Relaxed structures: P41212 TeO2(101) on P42/mnm SnO2(110)

2 cells of TeO2(101) on 4 of SnO2(110), with [010] along [1-12]; the film is strained by +4.2% and −3.6% in the plane and +0.4% along its normal. The learned potential PET-MAD placed the film on the substrate, for up to three pairs of terminations. DFT then relaxed up to 6 Å on each side of the interface, with the rest of the substrate held and the rest of the film rigid, and the same atoms of each slab alone.

The interface (176 O, 48 Sn and 40 Te atoms), relaxed in r2SCAN+rVV10:
264
Lattice="6.4097 6.7203 0 -6.4097 6.7203 0 0 0 53.76" pbc="T T F"
O -0.001 0 6.83
O -3.206 6.721 6.83
O -0.001 6.721 6.83
O 3.204 6.721 6.83
O -1.602 2.111 8.003
O 1.602 2.111 8.003
O -1.603 4.6 8
O 1.602 4.6 8
Sn -4.808 6.716 7.995
Sn -1.603 6.716 7.995
Sn 1.602 6.716 7.995
Sn 4.807 6.716 7.995
O -1.602 8.831 8.003
O 1.602 8.831 8.003
O -1.603 11.32 8
O 1.602 11.32 8
Sn -0.001 3.356 8.265
Sn -3.206 10.076 8.265
Sn -0.001 10.076 8.265
Sn 3.204 10.076 8.265
O -3.203 6.716 9.442
O 0.001 6.716 9.442
O 3.206 6.716 9.442
O 0.001 13.437 9.442
O -0.001 3.359 10.258
O 3.204 3.359 10.258
O 0 10.08 10.258
O 3.204 10.08 10.258
O -4.807 5.403 11.537
O -1.602 5.403 11.537
O 1.602 5.403 11.537
O 4.807 5.403 11.537
Sn -3.205 6.718 11.489
Sn 0 6.718 11.489
Sn 3.205 6.718 11.489
O -4.807 8.033 11.536
O -1.602 8.033 11.536
O 1.602 8.033 11.536
O 4.807 8.033 11.536
Sn 0 13.438 11.489
Sn -1.603 3.358 11.578
Sn 1.602 3.358 11.578
Sn -1.603 10.078 11.578
Sn 1.602 10.078 11.578
O -3.205 3.36 12.835
O 0 3.36 12.835
O 3.205 3.36 12.835
O 0 10.08 12.835
O 0 0 13.583
O -3.205 6.72 13.583
O 0 6.72 13.583
O 3.205 6.72 13.583
O -1.602 2.054 14.889
O 1.602 2.054 14.889
Sn -3.205 3.36 14.889
Sn 0 3.36 14.889
Sn 3.205 3.36 14.889
O -1.602 4.666 14.889
O 1.602 4.666 14.889
Sn -4.807 6.72 14.889
Sn -1.602 6.72 14.889
Sn 1.602 6.72 14.889
Sn 4.807 6.72 14.889
O -1.602 8.774 14.889
O 1.602 8.774 14.889
Sn 0 10.08 14.889
O -1.602 11.386 14.889
O 1.602 11.386 14.889
O 0 0 16.195
O -3.205 6.72 16.195
O 0 6.72 16.195
O 3.205 6.72 16.195
O -3.205 3.36 16.943
O 0 3.36 16.943
O 3.205 3.36 16.943
O 0 10.08 16.943
Sn 0 0 18.249
Sn -1.602 3.36 18.249
Sn 1.602 3.36 18.249
O -4.807 5.414 18.249
O -1.602 5.414 18.249
O 1.602 5.414 18.249
O 4.807 5.414 18.249
Sn -3.205 6.72 18.249
Sn 0 6.72 18.249
Sn 3.205 6.72 18.249
O -4.807 8.026 18.249
O -1.602 8.026 18.249
O 1.602 8.026 18.249
O 4.807 8.026 18.249
Sn -1.602 10.08 18.249
Sn 1.602 10.08 18.249
O -3.205 3.36 19.555
O 0 3.36 19.555
O 3.205 3.36 19.555
O 0 10.08 19.555
O 0 0 20.303
O -3.205 6.72 20.303
O 0 6.72 20.303
O 3.205 6.72 20.303
O -1.613 2.051 21.605
O 1.606 2.054 21.614
Sn -0.008 3.36 21.59
O -1.613 4.669 21.599
O 1.604 4.668 21.609
Sn -4.785 6.718 21.592
Sn -1.623 6.72 21.595
Sn 1.618 6.722 21.591
Sn 4.788 6.719 21.592
O -1.607 8.768 21.587
O 1.61 8.769 21.596
Sn -3.197 10.082 21.603
Sn 0.002 10.076 21.626
O -1.601 11.391 21.59
O 1.607 11.387 21.605
Sn 3.199 10.08 21.655
O -6.404 6.717 22.84
O -0.004 6.738 22.856
O -3.201 6.708 22.964
O 3.197 6.726 22.957
O -0.033 3.388 23.615
O -3.168 10.091 23.642
O 0.005 10.039 23.658
O 3.178 10.081 23.729
Sn 0.014 0.019 24.807
Sn -0.008 6.737 24.828
Sn 1.588 3.387 24.867
Sn -1.591 3.36 25.041
O 4.855 5.441 24.981
O 1.557 5.458 25.004
O -4.813 7.998 24.984
O 4.852 8.009 24.974
Sn -1.592 10.05 25.038
O -4.849 5.446 25.069
O -1.562 5.436 25.056
Sn -3.209 6.688 25.093
Sn 3.207 6.735 25.065
O -1.597 7.972 25.079
O 1.565 7.995 25.113
Sn 1.561 10.079 25.127
O 0.06 3.28 26.213
O 3.115 3.35 26.227
O -3.174 3.394 26.332
O -0.054 10.087 26.285
O 3.415 6.727 27.085
O -3.375 6.75 27.177
Te 4.742 5.5 27.889
Te 1.665 2.67 27.96
O 1.52 4.513 28.189
O -1.016 5.538 28.16
O 5.777 7.009 28.367
O 1.944 8.955 28.483
Te 3.722 9.532 28.513
Te 0.692 6.294 28.591
Te -2.715 6.412 28.892
O -0.533 8.071 28.854
O -0.012 11.143 28.87
O -3.185 9.454 29.086
O -3.273 4.566 29.16
O 0.365 2.512 29.499
O 3.765 5.515 29.563
Te 0.318 9.553 29.724
O -4.608 6.823 29.905
Te 0.14 0.803 30.342
O 4.013 8.887 30.348
O 0.75 5.92 30.432
Te 3.336 3.992 30.695
O -1.389 9.905 30.882
Te 2.788 8.044 31.813
Te -0.474 4.704 31.856
O 0.927 1.947 31.991
O 4.069 5.418 32.051
O -1.393 6.32 32.06
O 2.027 9.738 32.1
O 0.331 11.83 32.43
O -2.897 8.452 32.493
Te -4.241 4.97 32.847
Te -1.045 8.314 32.849
O 1.046 4.776 32.971
O 4.251 8.136 32.971
O -1.553 4.125 33.561
O 1.652 7.486 33.561
Te 1.837 1.93 33.655
Te 5.042 5.29 33.655
O -4.462 6.762 33.951
O -1.257 10.122 33.951
O -0.985 7.463 34.518
O 2.22 10.823 34.518
O -0.087 1.68 34.579
O 3.118 5.04 34.579
Te -1.751 2.586 34.666
Te 1.453 5.946 34.666
Te -2.308 6.55 35.921
Te 0.897 9.91 35.921
O -0.9 3.943 36.071
O 2.305 7.303 36.071
O -3.123 8.261 36.084
O 0.082 11.621 36.084
O 1.716 3.671 36.548
O 4.921 7.032 36.548
Te -6.036 6.869 36.908
Te -2.831 10.229 36.908
O -0.768 6.678 37.03
O 2.437 10.038 37.03
O -3.367 6.028 37.62
O -0.162 9.388 37.62
Te 0.022 3.833 37.714
Te 3.227 7.193 37.714
O 0.133 1.944 38.01
O 3.338 5.304 38.01
O -1.901 3.583 38.638
O 1.303 6.943 38.638
O -2.8 9.365 38.577
O 0.405 12.725 38.577
Te -3.566 4.488 38.725
Te -0.361 7.848 38.725
Te -4.122 8.452 39.98
Te -0.917 11.813 39.98
O 1.472 3.443 40.143
O -2.715 5.845 40.13
O 4.677 6.804 40.143
O 0.49 9.206 40.13
O -0.098 5.574 40.607
O 3.106 8.934 40.607
Te -1.441 2.051 40.967
Te 1.764 5.411 40.967
O -2.583 8.581 41.089
O 0.622 11.941 41.089
O -5.182 7.931 41.678
O -1.977 11.291 41.678
Te -1.792 5.735 41.772
Te 1.413 9.095 41.772
O -1.659 3.847 42.08
O 1.546 7.207 42.08
O 1.828 4.54 42.647
O 5.033 7.9 42.647
O -3.734 5.539 42.726
O -0.529 8.899 42.726
Te -5.39 6.404 42.808
Te -2.185 9.764 42.808
Te 0.413 3.702 43.996
O -0.345 5.4 44.002
Te 3.618 7.062 43.996
O 2.86 8.76 44.002
O -4.678 7.772 44.307
O -1.474 11.132 44.307
O -2.165 7.018 44.883
O 1.039 10.379 44.883
Te -3.507 3.928 45.181
O 1.895 3.983 45.228
Te -0.302 7.288 45.181
O 5.1 7.343 45.228
O -0.715 3.355 45.721
O 2.49 6.715 45.721
Te -3.865 7.486 46.002
Te -0.66 10.846 46.002
O -4.172 5.633 46.254
O -0.968 8.993 46.254
O 0.034 6.226 46.676
O 3.239 9.586 46.676
Te -1.117 1.822 46.76
Te 2.088 5.183 46.76
O 0.695 1.218 46.935
O 3.9 4.579 46.935

The strained slab of P41212 TeO2(101) alone (80 O and 40 Te atoms), relaxed in r2SCAN+rVV10:
120
Lattice="6.4097 6.7203 0 -6.4097 6.7203 0 0 0 33.6" pbc="T T F"
Te 1.674 2.386 7.326
O 1.091 4.238 7.276
Te 4.878 5.747 7.326
O 4.295 7.598 7.276
O -3.852 7.072 7.354
O -0.647 10.432 7.354
O -1.175 5.747 7.662
O 2.03 9.107 7.662
Te -2.564 2.762 7.991
Te 0.64 6.122 7.991
O -3.256 9.46 8.419
O -0.052 12.82 8.419
O 0.424 2.079 8.78
O -3.299 4.62 8.848
O 3.629 5.439 8.779
Te -2.824 6.452 8.791
O -0.094 7.98 8.848
Te 0.381 9.812 8.79
O 0.847 5.524 9.775
O 4.052 8.884 9.775
Te 0.166 0.631 10.056
Te 3.371 3.992 10.056
O -4.524 6.658 10.126
O -1.319 10.018 10.126
Te -0.471 4.657 11.236
Te 2.734 8.017 11.236
O 0.871 2.093 11.41
O 4.075 5.454 11.411
O -1.311 6.322 11.432
O 1.894 9.682 11.432
O -2.897 8.486 11.847
O 0.309 11.847 11.848
Te -4.252 4.953 12.22
Te -1.048 8.313 12.22
O 1.027 4.787 12.362
O 4.232 8.147 12.362
Te 1.817 1.942 13.046
O -1.573 4.137 12.952
Te 5.022 5.302 13.046
O 1.632 7.497 12.952
O -4.482 6.773 13.343
O -1.277 10.133 13.343
O -1.005 7.474 13.909
O 2.2 10.834 13.909
O -0.107 1.691 13.97
O 3.098 5.051 13.97
Te -1.771 2.597 14.057
Te 1.434 5.957 14.057
Te -2.327 6.561 15.313
Te 0.878 9.921 15.313
O -0.92 3.954 15.462
O 2.285 7.314 15.462
O -3.143 8.273 15.475
O 0.062 11.633 15.475
O 1.696 3.683 15.939
O 4.901 7.043 15.939
Te -6.056 6.88 16.3
Te -2.851 10.24 16.3
O -0.788 6.689 16.421
O 2.417 10.049 16.421
O -3.387 6.039 17.011
O -0.182 9.399 17.011
Te 0.003 3.844 17.105
Te 3.207 7.204 17.105
O 0.114 1.955 17.401
O 3.318 5.315 17.401
O -1.921 3.594 18.029
O 1.284 6.954 18.029
O -2.82 9.377 17.968
O 0.385 12.737 17.968
Te -3.586 4.499 18.116
Te -0.381 7.859 18.116
Te -4.142 8.464 19.371
Te -0.937 11.824 19.371
O 1.452 3.455 19.534
O -2.735 5.857 19.521
O 4.657 6.815 19.534
O 0.47 9.217 19.521
O -0.118 5.585 19.998
O 3.087 8.945 19.998
Te -1.461 2.062 20.358
Te 1.744 5.422 20.358
O -2.602 8.592 20.48
O 0.603 11.952 20.48
O -5.202 7.942 21.07
O -1.997 11.302 21.07
Te -1.812 5.747 21.163
Te 1.393 9.107 21.163
O -1.679 3.858 21.471
O 1.526 7.219 21.471
O 1.808 4.551 22.038
O 5.013 7.911 22.038
O -3.754 5.551 22.118
O -0.549 8.911 22.118
Te -5.409 6.416 22.199
Te -2.205 9.776 22.199
Te 0.393 3.713 23.387
O -0.365 5.411 23.393
Te 3.598 7.073 23.387
O 2.84 8.771 23.393
O -4.698 7.783 23.698
O -1.493 11.144 23.698
O -2.185 7.03 24.274
O 1.02 10.39 24.274
Te -3.527 3.939 24.573
O 1.875 3.994 24.619
Te -0.322 7.299 24.573
O 5.08 7.355 24.619
O -0.735 3.366 25.112
O 2.47 6.726 25.112
Te -3.885 7.497 25.393
Te -0.68 10.857 25.393
O -4.192 5.644 25.645
O -0.987 9.004 25.645
O 0.015 6.237 26.067
O 3.22 9.597 26.067
Te -1.137 1.834 26.151
Te 2.068 5.194 26.151
O 0.675 1.23 26.326
O 3.88 4.59 26.326
